Relaxed surfaces of Zr2PbC (P63/mmc)

Miller indices refer to the conventional cell with roughly a = 3.4 Å, c = 14.7 Å. A slab's termination, or an adsorbate's site, needn't be the most stable one. Unless it was free, the lattice is the bulk crystal's, which may come from another functional.

A (0001) slab (2 C, 2 Pb and 4 Zr atoms), relaxed in PBEsol with the first 3 atoms held:
8
Lattice="3.3694 0 0 -1.6847 2.918 0 0 0 27.3067" pbc="T T F"
C 0 0 11.196
Zr 0 1.945 12.414
Pb 1.685 0.973 14.893
Pb 0 1.945 7.299
Zr 1.685 0.973 9.975
Zr 0 1.945 17.378
C 0 0 18.601
Zr 1.685 0.973 19.804

A (10-10) slab (8 C, 8 Pb and 16 Zr atoms), relaxed in PBEsol:
32
Lattice="3.3694 0 0 0 14.7853 0 0 0 27.6447" pbc="T T F"
Pb 1.685 3.696 7.452
Zr 0 1.325 8.668
Zr 0 6.067 8.668
C 1.685 0.089 9.467
C 1.685 7.304 9.467
Zr 0 8.526 10.445
Zr 0 13.652 10.445
Pb 0 3.696 10.488
Pb 1.685 11.089 11.051
Zr 1.685 1.275 11.483
Zr 1.685 6.118 11.483
C 0 0.024 12.384
C 0 7.369 12.384
Zr 1.685 8.609 13.304
Zr 1.685 13.569 13.304
Pb 1.685 3.696 13.505
Pb 0 11.089 14.14
Zr 0 1.216 14.341
Zr 0 6.176 14.341
C 1.685 7.416 15.26
C 1.685 14.762 15.26
Zr 0 8.668 16.162
Zr 0 13.51 16.162
Pb 0 3.696 16.594
Zr 1.685 1.133 17.2
Zr 1.685 6.26 17.2
Pb 1.685 11.089 17.157
C 0 7.482 18.178
C 0 14.696 18.178
Zr 1.685 8.718 18.976
Zr 1.685 13.46 18.976
Pb 0 11.089 20.193

A (10-11) slab (8 C, 8 Pb and 16 Zr atoms), relaxed in PBEsol with the first 13 atoms held:
32
Lattice="3.3694 0 0 1.6847 15.0705 0 0 0 27.4026" pbc="T T F"
C 3.369 6.123 11.553
Pb 1.685 2.308 11.791
Zr 1.685 14.759 12.266
Zr 1.685 7.129 12.743
C 3.369 13.376 12.984
Zr 3.369 4.551 13.226
Zr 1.685 11.993 13.703
Pb 3.369 9.373 14.177
C 1.685 5.558 14.416
Pb 3.369 1.743 14.654
Zr 3.369 14.194 15.129
Zr 3.369 6.564 15.606
C 1.685 12.811 15.847
Zr 3.369 5.607 7.76
Pb 3.369 2.761 8.598
C 1.685 6.661 8.697
Zr 1.685 0.259 9.559
Zr 3.369 7.652 9.917
C 1.685 13.956 10.086
Zr 1.685 5.051 10.398
Zr 3.369 12.587 10.852
Pb 1.685 9.987 11.078
Zr 1.685 4.006 16.167
Zr 3.369 11.418 16.51
Pb 1.685 8.797 17.056
C 3.369 5.038 17.337
Pb 1.685 1.231 17.638
Zr 1.685 13.603 17.946
Zr 1.685 6.093 18.365
C 3.369 12.219 18.709
Zr 1.685 10.846 19.242
Pb 3.369 8.245 19.992

A (10-12) slab (8 C, 8 Pb and 16 Zr atoms), relaxed in PBEsol:
32
Lattice="3.3694 0 0 0 15.8954 0 0 0 25.8463" pbc="T T F"
Zr 0 4.865 7.657
Pb 0 1.947 8.046
Zr 1.685 15.25 8.618
C 1.685 5.687 8.783
C 0 13.813 8.906
Pb 0 9.58 9.101
Zr 1.685 12.315 9.388
Zr 0 6.517 10.114
Zr 1.685 3.853 10.223
Pb 1.685 0.966 11.162
Zr 0 14.212 11.219
C 0 4.686 11.543
C 1.685 12.713 11.603
Pb 1.685 8.558 11.831
Zr 0 11.22 11.997
Zr 1.685 5.513 12.859
Zr 0 2.883 12.987
Zr 1.685 13.071 13.849
Pb 0 15.733 14.015
C 0 11.578 14.244
C 1.685 3.71 14.303
Zr 1.685 10.08 14.627
Pb 0 7.43 14.684
Zr 0 4.543 15.623
Zr 1.685 1.879 15.732
Zr 0 11.976 16.458
Pb 1.685 14.712 16.746
C 1.685 10.478 16.94
C 0 2.709 17.063
Zr 0 9.042 17.228
Pb 1.685 6.449 17.8
Zr 1.685 3.532 18.189
